Relaxed structures from a DFT study of interstitial H in amorphous Ga-Zn oxide (Ga:Zn = 2:1)

They can include metastable forms and reference structures, such as a clean host or a free molecule. Learned potentials proposed many of the starting structures, and made any amorphous part.

A periodic cell (Ga48HO96Zn24, charge -1), relaxed in r2SCAN:
169
Lattice="12.6909 0 0 0 12.6909 0 0 0 12.6909" pbc="T T T"
O 0.802 7.06 0.022
Ga 10.428 11.773 0.037
O 11.551 0.697 0.122
Ga 10.333 2.192 0.092
O 3.056 5.488 0.232
O 3.925 2.27 0.294
Ga 7.432 5.514 0.404
O 5.426 9.177 0.366
O 8.261 9.805 0.393
Ga 5.541 3.037 0.484
Ga 7.698 0.671 0.584
Zn 0.988 10.574 0.559
O 10.589 3.841 0.846
O 0.904 4.014 0.836
Ga 9.012 8.151 0.801
O 2.566 9.265 0.945
O 3.738 11.983 0.941
Ga 2.304 2.831 0.954
O 7.426 7.223 0.967
Ga 4.162 10.225 1.161
O 9.042 1.665 1.296
O 12.376 9.019 1.394
H 9.141 4.279 1.632
O 11.594 5.928 1.619
O 10.073 11.141 1.74
O 1.764 1.315 1.916
O 8.317 4.766 1.908
O 7.116 12.185 1.891
Ga 12.095 4.055 1.952
Ga 3.19 5.663 2.045
Ga 0.145 7.256 1.974
Zn 5.91 8.104 2.03
Ga 8.191 10.633 2.172
O 0.395 11.572 2.212
O 6.018 3.134 2.293
Ga 3.065 0.12 2.458
Ga 0.096 0.689 2.486
O 9.745 8.492 2.451
Ga 11.135 9.764 2.534
O 11.679 2.169 2.565
O 3.197 3.847 2.551
O 4.63 6.729 2.673
O 1.84 6.802 2.653
Zn 2.845 8.462 2.947
O 7.035 9.347 2.982
O 4.301 9.756 2.97
O 4.486 1.05 3.111
Zn 9.799 1.442 3.111
Ga 7.379 3.902 3.244
Ga 4.51 2.875 3.396
Zn 6.078 12.655 3.396
O 0.137 4.238 3.633
O 11.938 7.52 3.803
Zn 9.846 7.157 3.879
O 2.536 11.84 3.917
O 8.564 2.756 4.022
Ga 0.852 10.923 4.065
O 8.646 10.956 4.058
O 1.482 9.162 4.166
O 11.537 10.594 4.161
Ga 10.148 12.079 4.245
O 0.354 0.868 4.361
O 10.102 5.312 4.376
Zn 5.198 6.184 4.425
Ga 12.582 2.651 4.526
O 6.688 4.93 4.588
Zn 11.944 5.622 4.649
Ga 7.744 9.457 4.677
Zn 4.029 10.807 4.659
O 5.077 2.916 5.101
O 8.549 7.89 5.139
Ga 0.497 7.958 5.135
Ga 9.486 3.836 5.216
O 5.559 12.188 5.165
O 3.552 5.41 5.424
O 10.957 2.714 5.517
O 0.738 6.214 5.729
Zn 1.625 0.387 5.764
O 1.134 3.119 5.861
Ga 1.906 4.804 5.885
O 0.872 11.221 5.97
Zn 4.855 1.282 6.079
O 5.36 7.222 6.098
O 10.466 12.3 6.119
Ga 6.493 3.766 6.158
O 3.697 9.759 6.228
O 6.7 9.816 6.202
Zn 11.725 10.453 6.377
O 8.387 4.13 6.642
O 3.209 0.676 6.695
Ga 10.91 1.306 6.692
O 12.65 8.723 6.737
Ga 6.37 11.587 6.742
Ga 5.182 8.89 6.789
O 9.738 9.789 6.795
Ga 9.117 8.089 6.889
O 6.497 2.076 7.037
Ga 4.322 5.979 7.014
O 10.486 6.843 7.097
Zn 1.994 10.128 7.164
O 7.95 12.382 7.152
O 12.676 1.113 7.258
O 5.561 4.708 7.511
Ga 9.505 11.429 7.595
O 2.09 4.453 7.725
Ga 0.94 2.859 7.793
Zn 9.088 5.497 7.76
Ga 7.857 1.42 8.041
O 9.719 1.573 8.082
Ga 11.865 7.681 8.071
O 5.193 11.588 8.116
O 8.036 7.246 8.179
O 11.513 11.235 8.275
O 3.352 6.774 8.353
Zn 3.167 0.507 8.59
O 12.046 3.455 8.572
Ga 0.081 12.538 8.608
O 5.329 8.641 8.665
O 2.032 9.172 8.831
O 0.238 6.479 8.922
O 1.713 11.77 8.855
O 1.947 1.953 9.021
Ga 1.909 5.79 8.955
Ga 5.874 4.339 9.305
Ga 6.639 7.502 9.356
Ga 3.597 8.418 9.437
O 9.103 11.066 9.383
Zn 10.982 2.157 9.52
O 7.518 3.56 9.482
Zn 11.779 5.044 9.577
O 9.803 5.435 9.563
O 10.965 8.388 9.566
O 7.249 0.782 9.667
Zn 10.853 10.305 9.867
Ga 5.002 11.342 9.895
O 12.064 0.65 10.105
O 5.781 6.027 10.062
O 4.7 3.266 10.217
Zn 9.455 7.373 10.292
Ga 1.892 10.536 10.253
O 4.244 0.319 10.356
Zn 2.726 3.015 10.389
Ga 8.009 12.015 10.427
Zn 5.751 1.66 10.512
Ga 8.879 4.107 10.522
O 3.738 10.177 10.519
O 2.079 4.883 10.56
O 7.599 8.205 10.774
O 6.519 11.001 10.941
O 9.897 2.647 11.044
O 3.449 7.488 11.041
O 1.01 9.352 11.416
O 12.049 5.128 11.472
Zn 4.398 5.787 11.539
Ga 0.392 0.706 11.607
O 11.231 10.516 11.737
O 1.495 11.9 11.775
O 1.711 1.957 11.878
Ga 6.846 9.45 11.935
O 8.862 5.23 11.994
Zn 11.923 8.615 11.981
Zn 3.24 0.459 12.06
Ga 1.153 5.293 12.146
O 8.809 12.449 12.051
Ga 2.213 8.139 12.195
O 10.258 7.479 12.267
O 6.559 1.736 12.356
O 5.869 4.759 12.618
Ga 10.725 5.583 12.641

A periodic cell (Ga48HO96Zn24, charge -1), relaxed in HSE06:
169
Lattice="12.6909 0 0 0 12.6909 0 0 0 12.6909" pbc="T T T"
O 0.806 7.066 0.022
Ga 10.424 11.776 0.029
O 11.537 0.693 0.089
Ga 10.336 2.194 0.084
O 3.061 5.507 0.234
O 3.928 2.281 0.289
Ga 7.44 5.508 0.412
O 5.431 9.185 0.365
O 8.255 9.795 0.398
Ga 5.545 3.038 0.485
Ga 7.701 0.67 0.579
Zn 1.005 10.582 0.564
O 10.6 3.835 0.845
O 0.921 4.01 0.827
Ga 9.007 8.149 0.81
O 2.571 9.268 0.941
O 3.734 11.977 0.948
Ga 2.312 2.824 0.956
O 7.432 7.211 0.977
Ga 4.165 10.222 1.162
O 9.046 1.662 1.279
O 12.378 9.019 1.399
H 9.139 4.273 1.637
O 11.617 5.912 1.618
O 10.074 11.132 1.727
O 1.78 1.315 1.925
Ga 12.111 4.03 1.936
O 8.316 4.751 1.911
O 7.13 12.192 1.894
Ga 3.194 5.667 2.043
Ga 0.15 7.254 1.967
Zn 5.914 8.103 2.025
Ga 8.193 10.637 2.168
O 0.411 11.579 2.223
O 6.018 3.139 2.292
Ga 3.074 0.117 2.463
Ga 0.121 0.69 2.508
O 11.691 2.148 2.538
O 3.21 3.852 2.546
O 9.75 8.486 2.451
Ga 11.131 9.76 2.531
O 1.842 6.803 2.642
O 4.63 6.727 2.682
Zn 2.84 8.466 2.947
O 7.041 9.35 2.977
O 4.301 9.757 2.964
O 4.491 1.053 3.107
Zn 9.808 1.451 3.096
Ga 7.376 3.897 3.249
Ga 4.513 2.875 3.393
Zn 6.089 12.676 3.398
O 0.135 4.21 3.619
O 11.942 7.519 3.796
Zn 9.845 7.16 3.894
O 2.54 11.84 3.919
O 8.569 2.762 4.019
O 8.654 10.95 4.049
Ga 0.858 10.916 4.065
O 1.482 9.158 4.175
O 11.545 10.589 4.15
Ga 10.156 12.068 4.24
O 0.37 0.885 4.37
O 10.107 5.315 4.392
Zn 5.185 6.17 4.437
Ga 12.585 2.653 4.547
O 6.684 4.921 4.589
Zn 11.96 5.618 4.598
Ga 7.746 9.459 4.668
Zn 4.037 10.805 4.657
O 5.09 2.911 5.092
O 8.548 7.9 5.142
Ga 0.488 7.957 5.133
Ga 9.487 3.837 5.217
O 5.567 12.188 5.163
O 3.548 5.393 5.449
O 10.95 2.702 5.51
O 0.738 6.214 5.704
Zn 1.631 0.378 5.775
O 1.116 3.138 5.88
Ga 1.898 4.813 5.907
O 0.875 11.215 5.966
Zn 4.858 1.284 6.077
O 5.339 7.217 6.104
O 10.464 12.293 6.113
Ga 6.496 3.767 6.164
O 3.71 9.76 6.227
O 6.692 9.809 6.183
Zn 11.725 10.45 6.381
O 8.388 4.136 6.636
O 3.213 0.688 6.706
Ga 10.907 1.296 6.684
O 12.633 8.711 6.731
Ga 6.37 11.573 6.733
Ga 5.185 8.883 6.79
O 9.731 9.786 6.804
Ga 9.103 8.093 6.893
O 6.509 2.074 7.03
Ga 4.32 5.974 7.029
O 10.466 6.849 7.105
O 7.948 12.367 7.141
Zn 2.01 10.129 7.16
O 12.666 1.113 7.262
O 5.56 4.703 7.517
Ga 9.505 11.426 7.589
O 2.066 4.464 7.739
Ga 0.919 2.869 7.806
Zn 9.073 5.506 7.768
Ga 7.856 1.392 8.023
O 9.712 1.56 8.066
Ga 11.847 7.678 8.067
O 5.216 11.569 8.115
O 8.009 7.249 8.163
O 11.507 11.239 8.271
O 3.344 6.771 8.359
Zn 3.143 0.523 8.6
O 12.029 3.455 8.582
Ga 0.073 12.536 8.606
O 5.322 8.631 8.662
O 2.039 9.18 8.829
O 0.226 6.48 8.911
O 1.702 11.773 8.864
O 1.936 1.972 9.024
Ga 1.897 5.8 8.963
Ga 5.87 4.346 9.313
Ga 6.636 7.505 9.358
Ga 3.595 8.419 9.437
O 9.101 11.085 9.375
Zn 10.966 2.143 9.514
O 7.512 3.586 9.51
Zn 11.772 5.049 9.585
O 9.793 5.445 9.574
O 10.95 8.388 9.556
O 7.253 0.786 9.659
Zn 10.837 10.3 9.859
Ga 5.003 11.342 9.887
O 12.074 0.656 10.098
O 5.771 6.035 10.059
O 4.7 3.264 10.207
Zn 9.463 7.372 10.315
Ga 1.897 10.535 10.252
O 4.248 0.315 10.352
Zn 2.722 3.029 10.391
Ga 8.004 12.018 10.422
Zn 5.754 1.662 10.513
Ga 8.88 4.117 10.533
O 3.739 10.182 10.507
O 2.07 4.895 10.565
O 7.593 8.203 10.776
O 6.522 10.995 10.928
O 9.899 2.659 11.043
O 3.446 7.504 11.044
O 1.013 9.358 11.415
O 12.052 5.138 11.48
Zn 4.404 5.809 11.549
Ga 0.392 0.702 11.602
O 11.216 10.516 11.73
O 1.492 11.9 11.774
O 1.715 1.943 11.884
Ga 6.848 9.454 11.932
O 8.873 5.228 12.01
Zn 11.92 8.633 12.004
O 8.799 12.439 12.048
Zn 3.239 0.455 12.061
Ga 1.156 5.3 12.151
Ga 2.208 8.146 12.194
O 10.258 7.477 12.286
O 6.553 1.73 12.365
O 5.883 4.755 12.62
Ga 10.735 5.581 12.652

A periodic cell (Ga48O96Zn24), relaxed in r2SCAN:
168
Lattice="12.6909 0 0 0 12.6909 0 0 0 12.6909" pbc="T T T"
O 3.105 5.403 0.146
Ga 10.431 11.68 0.139
O 11.582 0.633 0.168
O 3.991 2.232 0.305
O 5.38 9.187 0.255
O 8.312 9.845 0.284
Ga 7.7 0.612 0.529
Ga 5.593 3.04 0.47
Ga 7.434 5.573 0.529
O 7.334 7.387 0.537
Zn 0.926 10.533 0.543
Ga 9.018 8.161 0.635
O 0.976 3.983 0.796
Ga 2.376 2.809 0.934
O 10.687 3.676 0.876
O 2.546 9.261 0.891
O 3.753 11.991 0.895
Ga 4.144 10.228 1.083
O 9.087 1.58 1.175
O 12.385 8.96 1.283
O 11.635 5.874 1.571
Zn 5.883 8.051 1.837
O 10.125 10.982 1.831
O 1.774 1.31 1.908
Ga 12.194 4.044 1.896
Ga 0.232 7.198 1.85
O 7.178 12.15 1.874
Ga 3.251 5.622 1.953
Ga 8.251 10.594 2.101
O 6.089 3.201 2.281
O 8.091 5.456 2.256
O 9.657 8.275 2.349
O 0.432 11.526 2.26
Ga 3.115 0.137 2.416
Ga 0.137 0.633 2.51
O 3.24 3.824 2.521
O 4.696 6.675 2.588
O 1.914 6.766 2.561
Ga 11.16 9.37 2.602
O 11.702 2.098 2.651
Zn 9.806 2.367 2.72
O 7.013 9.295 2.796
Zn 2.864 8.443 2.879
O 4.309 9.746 2.891
O 4.56 1.052 3.043
Ga 7.317 4.161 3.258
Ga 4.571 2.87 3.366
Zn 6.133 12.655 3.358
Zn 9.101 6.744 3.488
O 0.066 4.26 3.618
O 12.043 7.636 3.595
O 2.596 11.883 3.895
O 8.508 2.92 3.954
Ga 0.938 10.904 4.047
O 8.519 10.868 4.072
O 1.596 9.17 4.173
O 11.603 10.29 4.178
O 0.358 0.852 4.378
O 10.01 5.338 4.433
Zn 11.817 5.791 4.416
Zn 5.096 6.191 4.404
Ga 12.541 2.647 4.492
Ga 7.487 9.353 4.539
Zn 4.083 10.801 4.559
O 6.599 4.976 4.72
O 8.46 7.884 4.987
Ga 10.072 10.885 4.965
O 5.066 2.88 5.092
Ga 0.492 8.006 5.051
O 5.613 12.165 5.122
Ga 9.449 3.856 5.283
O 10.877 2.655 5.432
O 3.473 5.402 5.38
O 0.626 6.242 5.601
Zn 1.685 0.464 5.71
O 1.089 3.126 5.81
Ga 1.793 4.847 5.789
O 1.004 11.25 5.939
Zn 4.882 1.226 6.036
O 5.267 7.198 6.079
O 10.495 12.268 6.074
Ga 6.436 3.743 6.19
O 3.782 9.825 6.164
O 6.679 9.753 6.158
Ga 10.916 1.277 6.621
O 9.719 9.876 6.604
O 3.247 0.622 6.698
O 8.354 4.082 6.709
Ga 9.075 8.087 6.71
O 12.572 8.659 6.676
Ga 6.378 11.53 6.711
Ga 5.163 8.853 6.784
Zn 12.171 10.496 6.796
O 6.492 2.032 7.031
Ga 4.237 5.935 6.987
O 10.403 6.847 7.053
O 7.969 12.312 7.122
O 12.659 1.132 7.224
Zn 2.287 10.382 7.213
O 5.473 4.67 7.52
O 2.008 4.496 7.642
Ga 0.884 2.916 7.739
Ga 9.578 11.5 7.662
Zn 9.008 5.537 7.77
Ga 7.849 1.342 8.006
O 9.73 1.421 8.04
O 7.943 7.274 7.977
Ga 11.807 7.628 8.008
O 5.214 11.55 8.092
O 3.302 6.764 8.334
O 11.54 11.368 8.365
O 11.963 3.49 8.487
Zn 3.21 0.573 8.594
O 5.303 8.639 8.642
Ga 0.171 0.033 8.689
O 2.075 9.237 8.752
O 1.734 11.805 8.842
Ga 1.846 5.793 8.915
O 0.164 6.465 8.918
O 1.862 1.944 8.961
Ga 5.825 4.349 9.31
Ga 6.652 7.512 9.268
Zn 10.937 2.179 9.449
Ga 3.582 8.406 9.409
O 10.931 8.446 9.449
O 9.127 11.009 9.376
O 7.447 3.54 9.55
Zn 11.702 5.029 9.591
O 9.699 5.476 9.604
O 7.286 0.736 9.653
Zn 10.887 10.323 9.927
Ga 5.019 11.328 9.878
O 5.809 6.052 10.032
O 12.074 0.751 10.162
O 4.663 3.246 10.203
Ga 1.897 10.538 10.24
O 4.273 0.328 10.308
Zn 2.699 2.988 10.345
Zn 9.475 7.425 10.251
Ga 8.028 11.96 10.429
Zn 5.806 1.683 10.479
O 1.994 4.825 10.476
O 3.736 10.184 10.513
Ga 8.795 4.129 10.577
O 7.662 8.283 10.6
O 6.526 10.978 10.927
O 9.871 2.657 10.971
O 3.46 7.465 11.003
O 1.002 9.292 11.321
O 12.012 5.045 11.477
Zn 4.485 5.816 11.54
Ga 0.41 0.678 11.666
O 11.275 10.495 11.776
O 1.476 11.848 11.767
O 1.772 1.907 11.862
Zn 11.937 8.559 11.94
Ga 6.861 9.379 11.883
Zn 3.296 0.459 12.025
O 8.866 12.408 12.032
Ga 1.153 5.237 12.077
Ga 2.222 8.134 12.135
O 8.863 5.074 12.169
O 10.281 7.415 12.177
O 6.584 1.718 12.333
Ga 10.366 2.116 12.643
O 5.934 4.756 12.605
O 0.844 7.002 12.638
Ga 10.688 5.472 12.669
